Relaxed surfaces of Co5Al4Si (P4/mmm)

Miller indices refer to the conventional cell with roughly a = 2.8 Å, c = 14.3 Å. A slab's termination, or an adsorbate's site, needn't be the most stable one. Unless it was free, the lattice is the bulk crystal's, which may come from another functional.

A (110) slab (24 Al, 30 Co and 6 Si atoms, net moment 5.6 μB), relaxed in r2SCAN:
60
Lattice="3.9685 0 0 0 14.1393 0 0 0 23.9412" pbc="T T F"
Co 1.984 0 6.949
Al 0 1.457 6.911
Al 0 4.356 6.948
Si 0 7.07 6.924
Al 0 9.783 6.948
Al 0 12.682 6.911
Co 1.984 2.908 6.99
Co 1.984 11.231 6.99
Co 1.984 5.832 7.171
Co 1.984 8.308 7.171
Al 1.984 1.425 8.928
Al 1.984 12.714 8.928
Co 0 0 8.988
Co 0 2.857 9.006
Al 1.984 4.255 8.975
Si 1.984 7.07 9.05
Al 1.984 9.884 8.975
Co 0 11.283 9.006
Co 0 5.769 9.054
Co 0 8.37 9.054
Co 1.984 0 10.966
Al 0 1.414 10.97
Co 1.984 2.836 10.975
Al 0 4.244 10.982
Co 1.984 5.753 10.981
Si 0 7.07 11.003
Co 1.984 8.387 10.981
Al 0 9.895 10.982
Co 1.984 11.304 10.975
Al 0 12.725 10.97
Si 1.984 7.07 12.938
Co 0 0 12.975
Al 1.984 1.414 12.971
Co 0 2.836 12.966
Al 1.984 4.244 12.959
Co 0 5.753 12.96
Co 0 8.387 12.96
Al 1.984 9.895 12.959
Co 0 11.304 12.966
Al 1.984 12.725 12.971
Co 1.984 2.857 14.935
Co 1.984 5.769 14.887
Si 0 7.07 14.892
Co 1.984 8.37 14.887
Co 1.984 11.283 14.935
Co 1.984 0 14.953
Al 0 1.425 15.013
Al 0 4.255 14.967
Al 0 9.884 14.967
Al 0 12.714 15.013
Co 0 5.832 16.771
Co 0 8.308 16.771
Co 0 0 16.992
Al 1.984 1.457 17.03
Co 0 2.908 16.951
Al 1.984 4.356 16.993
Si 1.984 7.07 17.017
Al 1.984 9.783 16.993
Co 0 11.231 16.951
Al 1.984 12.682 17.03

A (105) slab (24 Al, 30 Co and 6 Si atoms, net moment 11.5 μB), relaxed in r2SCAN:
60
Lattice="2.8061 0 0 0 19.9194 0 0 0 24.141" pbc="T T F"
Al 1.403 7.953 7.042
Co 0 9.994 7.036
Al 1.403 12.049 6.966
Al 1.403 16.041 6.98
Al 1.403 0.169 7.075
Co 0 14.041 7.093
Co 0 18.083 7.067
Si 1.403 4.051 7.206
Co 0 5.892 7.158
Co 0 2.19 7.326
Al 1.403 10.024 9.01
Co 0 12.031 9.04
Al 1.403 14.048 9.007
Al 1.403 18.06 9.032
Al 1.403 6.027 9.116
Co 0 8.016 9.108
Co 0 16.061 9.058
Co 0 0.196 9.23
Si 1.403 2.093 9.155
Co 0 3.993 9.176
Co 0 10.041 11.043
Al 1.403 12.043 11.014
Co 0 14.055 11.015
Al 1.403 16.059 11.018
Si 1.403 0.092 11.109
Co 0 2.008 11.08
Co 0 6.035 11.124
Al 1.403 8.041 11.092
Co 0 18.107 11.124
Al 1.403 4.045 11.16
Al 1.403 10.056 13.049
Co 0 12.061 13.017
Al 1.403 14.051 12.981
Si 1.403 18.004 13.032
Co 0 19.909 13.017
Al 1.403 2.038 13.123
Co 0 4.041 13.126
Al 1.403 6.053 13.126
Co 0 8.056 13.097
Co 0 16.089 13.061
Co 0 17.901 14.911
Co 0 10.08 15.033
Al 1.403 12.069 15.025
Co 0 14.103 14.965
Si 1.403 16.003 14.985
Al 1.403 0.037 15.109
Co 0 2.035 15.083
Al 1.403 4.049 15.134
Co 0 6.065 15.101
Al 1.403 8.072 15.131
Co 0 15.906 16.815
Si 1.403 14.046 16.934
Co 0 4.056 17.048
Co 0 12.205 16.983
Co 0 0.013 17.074
Co 0 8.103 17.105
Al 1.403 10.143 17.099
Al 1.403 17.927 17.066
Al 1.403 2.056 17.161
Al 1.403 6.047 17.175

A (001) slab (8 Al, 10 Co and 2 Si atoms, net moment 0.1 μB), relaxed in r2SCAN:
20
Lattice="3.9685 0 0 0 3.9685 0 0 0 28.1593" pbc="T T F"
Si 1.984 0 7.31
Co 0 0 8.362
Co 1.984 1.984 8.362
Al 0 1.984 9.735
Al 1.984 0 9.859
Co 0 0 11.244
Co 1.984 1.984 11.244
Al 0 1.984 12.649
Al 1.984 0 12.667
Co 0 0 14.08
Co 1.984 1.984 14.08
Al 1.984 0 15.511
Al 0 1.984 15.493
Co 0 0 16.916
Co 1.984 1.984 16.916
Al 0 1.984 18.3
Al 1.984 0 18.424
Co 0 0 19.797
Co 1.984 1.984 19.797
Si 0 1.984 20.849

A (111) slab (24 Al, 30 Co and 6 Si atoms, net moment 10 μB), relaxed in r2SCAN with the first 22 atoms held:
60
Lattice="3.9685 0 0 1.9842 14.2779 0 0 0 25.6017" pbc="T T F"
Co 1.984 7.46 10.732
Al 3.968 8.944 10.94
Co 1.984 10.348 11.137
Al 3.968 11.754 11.334
Co 1.984 13.175 11.534
Al 1.984 0.317 11.733
Co 3.968 1.724 11.93
Al 1.984 3.128 12.127
Co 3.968 4.611 12.336
Si 1.984 5.898 12.516
Co 3.968 7.185 12.697
Al 1.984 8.668 12.905
Co 3.968 10.072 13.102
Al 1.984 11.479 13.299
Co 3.968 12.899 13.499
Al 3.968 0.042 13.698
Co 1.984 1.448 13.895
Al 3.968 2.852 14.092
Co 1.984 4.336 14.301
Si 3.968 5.622 14.481
Co 1.984 6.909 14.662
Al 3.968 8.393 14.87
Al 3.969 9.469 7.067
Co 1.984 10.918 7.234
Al 3.968 12.334 7.329
Co 1.984 13.743 7.6
Al 1.984 0.916 7.738
Co 3.968 2.338 8.002
Al 1.984 3.769 8.137
Co 3.968 5.225 8.524
Si 1.984 6.497 8.498
Co 3.968 7.717 8.859
Al 1.984 9.176 8.912
Co 3.968 10.597 9.199
Al 1.984 12.047 9.346
Co 3.969 13.457 9.583
Al 3.968 0.614 9.727
Co 1.984 2.028 9.988
Al 3.968 3.415 10.134
Co 1.984 4.894 10.404
Si 3.969 6.163 10.582
Co 1.984 9.796 15.053
Al 3.968 11.208 15.314
Co 1.984 12.628 15.446
Al 3.968 14.023 15.707
Co 3.969 1.176 15.835
Al 1.984 2.538 16.07
Co 3.969 4.04 16.214
Si 1.984 5.321 16.399
Co 3.969 6.635 16.608
Al 1.984 8.101 16.86
Co 3.968 9.505 17.043
Al 1.984 10.924 17.308
Co 3.968 12.344 17.474
Al 1.984 13.756 17.713
Co 1.984 0.9 17.84
Al 3.969 2.301 18.078
Co 1.984 3.755 18.116
Si 3.968 5.051 18.37
Co 1.984 6.246 18.432
